Relaxed surfaces of Th3IrO4H4 (P4/mmm)

Miller indices refer to the conventional cell with roughly a = 3.9 Å, c = 18.5 Å. A slab's termination, or an adsorbate's site, needn't be the most stable one. Unless it was free, the lattice is the bulk crystal's, which may come from another functional.

A (104) slab (32 H, 8 Ir, 32 O and 24 Th atoms, net moment 1.1 μB), relaxed in r2SCAN+rVV10 with the first 40 atoms held:
96
Lattice="3.9502 0 0 0 24.3164 0 0 0 27.6303" pbc="T T F"
H 0 11.538 11.668
Th 1.975 20.739 11.739
O 1.975 5.617 11.804
Ir 0 17.902 11.912
H 1.975 17.929 11.935
O 0 9.015 12.111
Th 0 24.156 12.062
Th 1.975 3.174 12.314
Th 1.975 15.332 12.314
O 0 21.649 12.517
Th 0 6.508 12.566
H 1.975 12.736 12.693
Ir 0 12.763 12.716
O 1.975 0.731 12.824
Th 1.975 9.925 12.888
H 0 19.127 12.959
O 0 4.333 13.305
H 0 16.645 13.436
O 1.975 7.732 13.612
H 0 1.891 13.815
H 0 14.049 13.815
O 1.975 20.366 14.018
H 0 11.453 14.194
O 0 23.764 14.325
H 0 8.971 14.671
Th 1.975 18.172 14.742
O 1.975 3.05 14.806
Ir 0 15.335 14.915
H 1.975 15.362 14.937
O 0 6.449 15.113
Th 0 21.589 15.065
Th 1.975 0.607 15.316
Th 1.975 12.765 15.316
O 0 19.082 15.52
Th 0 3.941 15.568
Ir 0 10.196 15.718
H 1.975 10.169 15.695
O 1.975 22.481 15.827
Th 1.975 7.358 15.891
H 0 16.56 15.962
H 0 9.561 7.365
H 0 21.855 7.827
O 1.975 1.172 8.157
H 0 16.7 8.334
O 0 4.667 8.369
H 0 14.441 8.78
Th 1.975 23.377 8.791
O 1.975 8.012 8.93
Th 0 2.468 9.032
Ir 0 20.538 8.999
H 1.975 20.643 8.971
O 0 11.796 9.203
Th 1.975 18.271 9.175
Th 1.975 5.68 9.422
Th 0 9.08 9.438
O 0 24.195 9.537
H 1.975 15.674 9.741
Ir 0 15.737 9.767
O 1.975 3.302 9.891
Th 1.975 12.497 9.922
O 0 6.862 10.268
H 0 17.374 10.296
H 0 19.501 10.316
O 1.975 10.353 10.568
H 0 4.441 10.876
H 0 14.518 10.947
O 1.975 22.958 11.018
O 0 2.008 11.298
O 0 1.723 16.376
H 0 11.775 16.395
O 1.975 5.098 16.611
H 0 23.504 16.82
H 0 13.759 16.899
O 1.975 17.777 17.028
H 0 8.955 17.076
O 0 21.125 17.386
H 0 6.359 17.638
Th 1.975 15.52 17.622
O 1.975 0.416 17.777
Ir 0 12.46 17.991
H 1.975 12.541 17.996
Th 0 18.931 18.005
O 0 3.864 18.132
Th 1.975 22.432 18.201
Th 1.975 9.988 18.408
O 0 16.417 18.446
Th 0 1.33 18.629
Ir 0 7.71 18.559
H 1.975 7.556 18.705
Th 1.975 4.734 18.815
O 1.975 19.861 18.818
H 0 13.576 19.164
H 0 11.33 19.266
O 0 23.363 19.284
O 1.975 2.575 19.47
H 0 8.968 19.717

A (104) slab (32 H, 8 Ir, 32 O and 24 Th atoms, net moment 1.2 μB), relaxed in r2SCAN+rVV10 with the first 39 atoms held:
96
Lattice="3.9502 0 0 0 24.3164 0 0 0 27.427" pbc="T T F"
H 0 11.538 11.668
Th 1.975 20.739 11.739
O 1.975 5.617 11.804
Ir 0 17.902 11.912
H 1.975 17.929 11.935
O 0 9.015 12.111
Th 0 24.156 12.062
Th 1.975 3.174 12.314
Th 1.975 15.332 12.314
O 0 21.649 12.517
Th 0 6.508 12.566
H 1.975 12.736 12.693
Ir 0 12.763 12.716
O 1.975 0.731 12.824
Th 1.975 9.925 12.888
H 0 19.127 12.959
O 0 4.333 13.305
H 0 16.645 13.436
O 1.975 7.732 13.612
H 0 1.891 13.815
H 0 14.049 13.815
O 1.975 20.366 14.018
H 0 11.453 14.194
O 0 23.764 14.325
H 0 8.971 14.671
Th 1.975 18.172 14.742
O 1.975 3.05 14.806
Ir 0 15.335 14.915
H 1.975 15.362 14.937
O 0 6.449 15.113
Th 0 21.589 15.065
Th 1.975 0.607 15.316
Th 1.975 12.765 15.316
O 0 19.082 15.52
Th 0 3.941 15.568
Ir 0 10.196 15.718
H 1.975 10.169 15.695
O 1.975 22.481 15.827
Th 1.975 7.358 15.891
H 0 9.551 7.362
H 0 19.103 7.869
O 1.975 1.154 8.151
H 0 16.55 8.309
O 0 4.669 8.362
H 0 14.343 8.785
Th 1.975 23.381 8.804
O 1.975 8.009 8.928
H 1.975 20.509 8.916
Th 0 2.478 9.028
Th 1.975 18.09 9.129
Ir 0 20.322 9.078
O 0 11.772 9.207
Th 1.975 5.685 9.421
Th 0 9.08 9.438
O 0 24.187 9.514
H 1.975 15.557 9.741
Ir 0 15.634 9.768
O 1.975 3.301 9.88
Th 1.975 12.484 9.93
H 0 21.672 9.998
O 0 6.858 10.266
H 0 17.254 10.331
O 1.975 10.342 10.57
H 0 19.242 10.558
H 0 4.429 10.869
H 0 14.446 10.978
O 1.975 22.973 11.024
O 0 1.999 11.285
H 0 16.547 15.97
O 0 1.715 16.361
O 1.975 5.119 16.615
H 0 13.626 16.697
H 0 23.491 16.814
O 1.975 17.769 17.02
H 0 10.778 17.324
H 0 8.542 17.387
O 0 21.121 17.383
Th 1.975 15.509 17.619
O 1.975 0.418 17.765
Ir 0 12.41 17.883
H 1.975 12.46 17.906
Th 0 18.929 18.005
O 0 3.852 18.103
Th 1.975 22.44 18.199
Th 1.975 9.8 18.403
O 0 16.416 18.438
Th 0 1.347 18.623
Ir 0 7.5 18.689
Th 1.975 4.75 18.825
H 1.975 7.427 18.753
O 1.975 19.85 18.818
H 0 13.703 18.885
H 0 11.394 19.281
O 0 23.367 19.278
O 1.975 2.564 19.466
H 0 6.161 19.839

A (103) slab (32 H, 8 Ir, 32 O and 24 Th atoms, net moment 1.6 μB), relaxed in r2SCAN+rVV10 with the first 37 atoms held:
96
Lattice="3.9502 0 0 0 21.9558 0 0 0 28.3795" pbc="T T F"
O 0 8.208 11.918
Ir 0 12.003 12.005
H 1.975 11.973 11.986
O 0 1.165 12.095
O 1.975 4.799 12.079
H 0 15.947 12.188
O 1.975 19.712 12.256
Th 1.975 9.216 12.564
Th 0 5.787 12.712
Th 1.975 2.449 12.919
H 0 13.427 12.919
Th 0 21.068 13.125
Th 1.975 17.639 13.273
O 1.975 7.142 13.581
H 0 10.907 13.649
O 0 3.733 13.742
O 1.975 0.099 13.758
Ir 0 14.851 13.832
H 1.975 14.881 13.851
O 0 18.646 13.919
H 0 8.514 14.461
H 0 1.383 14.581
Th 1.975 12.361 14.581
H 0 16.208 14.702
O 0 6.076 15.244
H 1.975 9.841 15.312
Ir 0 9.871 15.331
O 1.975 2.667 15.404
O 0 20.989 15.421
H 0 13.815 15.514
O 1.975 17.58 15.581
Th 1.975 7.083 15.89
Th 0 3.654 16.037
Th 1.975 0.317 16.244
H 0 11.295 16.244
Th 0 18.936 16.45
Th 1.975 15.507 16.598
H 0 8.077 7.118
H 0 12.985 7.802
Th 1.975 15.962 8.001
H 0 19.622 8.359
O 0 10.472 8.627
O 0 3.435 8.806
Ir 0 14.239 8.847
O 1.975 6.78 8.878
O 1.975 0.053 9.095
H 1.975 13.835 9.128
H 0 15.973 9.074
Th 0 7.883 9.243
Th 1.975 11.283 9.219
H 0 17.921 9.272
Th 1.975 4.545 9.713
Th 0 1.347 9.782
Th 1.975 19.99 9.852
O 1.975 9.298 10.221
O 0 5.847 10.394
O 1.975 2.301 10.529
H 0 12.961 10.456
Ir 0 16.842 10.539
H 1.975 16.87 10.553
O 0 20.837 10.641
H 0 10.627 11.156
H 0 3.538 11.316
Th 1.975 14.421 11.403
H 0 18.163 11.466
O 1.975 4.95 16.9
Ir 0 12.865 17.019
O 0 1.571 17.131
H 1.975 12.804 17.139
O 1.975 19.907 17.093
H 0 8.517 17.315
O 0 16.57 17.317
H 0 6.238 17.73
H 0 14.199 17.925
H 0 21.116 17.915
Th 1.975 9.975 18.259
O 0 3.885 18.58
H 0 12.027 18.634
O 1.975 0.48 18.705
Ir 0 7.538 18.712
H 1.975 7.518 18.732
O 0 18.855 18.818
O 1.975 15.509 18.904
Th 1.975 4.845 19.16
Th 0 1.479 19.422
Th 1.975 20.217 19.453
Th 0 16.791 19.748
H 0 8.896 19.785
Th 1.975 13.427 19.899
Ir 0 11.008 20.004
O 1.975 2.826 20.116
H 0 6.449 20.067
H 1.975 10.954 20.421
O 1.975 17.833 20.424
O 0 21.29 20.397
O 0 14.483 20.595

A (001) slab (16 H, 4 Ir, 16 O and 12 Th atoms, net moment 0.8 μB), relaxed in r2SCAN+rVV10 with the first 24 atoms held:
48
Lattice="3.9502 0 0 0 7.9005 0 0 0 34.1029" pbc="T T F"
O 1.975 0 12.743
O 0 1.975 12.743
O 1.975 3.95 12.743
O 0 5.925 12.743
Th 0 0 14.354
Th 0 3.95 14.354
O 1.975 0 15.526
O 0 1.975 15.526
O 1.975 3.95 15.526
O 0 5.925 15.526
H 0 0 17.051
Th 1.975 1.975 17.051
H 0 3.95 17.051
Th 1.975 5.925 17.051
O 1.975 0 18.577
O 0 1.975 18.577
O 1.975 3.95 18.577
O 0 5.925 18.577
Th 0 0 19.749
Th 0 3.95 19.749
O 1.975 0 21.359
O 0 1.975 21.359
O 1.975 3.95 21.359
O 0 5.925 21.359
H 0 3.88 7.741
Th 1.975 2.028 8.048
H 1.975 0.121 9.412
Ir 0 0.327 9.412
Ir 0 3.966 9.44
H 0 5.694 9.366
H 1.975 4.04 9.463
H 0 2.1 9.586
H 0 7.574 10.972
H 0 4.062 11.079
Th 1.975 5.933 11.504
Th 1.975 1.968 11.595
Th 1.975 5.918 22.508
Th 1.975 1.983 22.599
H 0 0.112 23.024
H 0 3.624 23.131
H 0 6.05 24.516
H 1.975 0.09 24.64
Ir 0 0.016 24.663
H 0 1.744 24.737
H 1.975 4.071 24.691
Ir 0 4.278 24.691
Th 1.975 5.979 26.055
H 0 7.83 26.362

A (101) slab (24 H, 6 Ir, 24 O and 18 Th atoms, net moment 1.8 μB), relaxed in r2SCAN+rVV10 with the first 28 atoms held:
72
Lattice="3.9502 0 0 0 18.9003 0 0 0 26.8902" pbc="T T F"
H 0 15.973 11.312
O 1.975 6.72 11.354
H 0 8.212 11.673
Th 1.975 17.662 11.673
H 0 0.451 12.034
O 1.975 9.703 11.992
Th 0 10.85 12.237
Th 1.975 2.416 12.454
O 1.975 12.425 12.573
O 0 3.586 12.704
H 0 14.018 12.914
H 1.975 15.56 13.244
O 0 6.307 13.286
Ir 0 15.594 13.251
Th 1.975 7.799 13.604
H 0 17.249 13.604
O 0 9.29 13.923
Ir 0 0.003 13.958
H 1.975 0.038 13.965
H 0 1.579 14.295
O 0 12.012 14.505
O 1.975 3.173 14.636
Th 1.975 13.182 14.755
Th 0 4.748 14.972
O 1.975 5.895 15.217
H 0 15.147 15.175
H 0 7.386 15.536
Th 1.975 16.836 15.536
H 0 11.951 6.14
H 0 16.866 7.92
Th 1.975 18.264 8.012
O 1.975 10.196 8.177
H 0 1.007 8.295
Th 0 11.558 8.254
O 0 4.039 8.57
Th 1.975 3.039 8.7
O 1.975 12.886 8.745
H 0 14.978 9.221
O 0 7.231 9.378
H 1.975 16.401 9.604
Ir 0 16.573 9.633
Th 1.975 8.63 9.821
Ir 0 0.619 10.023
O 0 10.046 10.038
H 1.975 0.712 10.093
H 0 2.231 10.397
O 0 12.752 10.628
O 1.975 4.008 10.717
Th 1.975 13.869 10.657
Th 0 5.656 10.975
H 0 18.588 15.649
O 1.975 8.896 15.856
Th 0 9.99 16.181
Th 1.975 1.593 16.452
O 1.975 11.553 16.512
O 0 2.872 16.633
H 0 13.229 16.598
Ir 0 14.79 17.029
H 1.975 14.804 17.028
O 0 5.534 17.195
Th 1.975 7.024 17.342
Ir 0 17.76 17.387
H 1.975 17.863 17.629
H 0 0.509 17.749
O 0 8.337 17.826
H 0 16.285 18.182
Th 1.975 12.676 18.417
O 1.975 2.651 18.455
Th 0 3.963 18.713
O 0 11.651 18.651
H 0 14.338 18.697
O 1.975 5.289 19.036
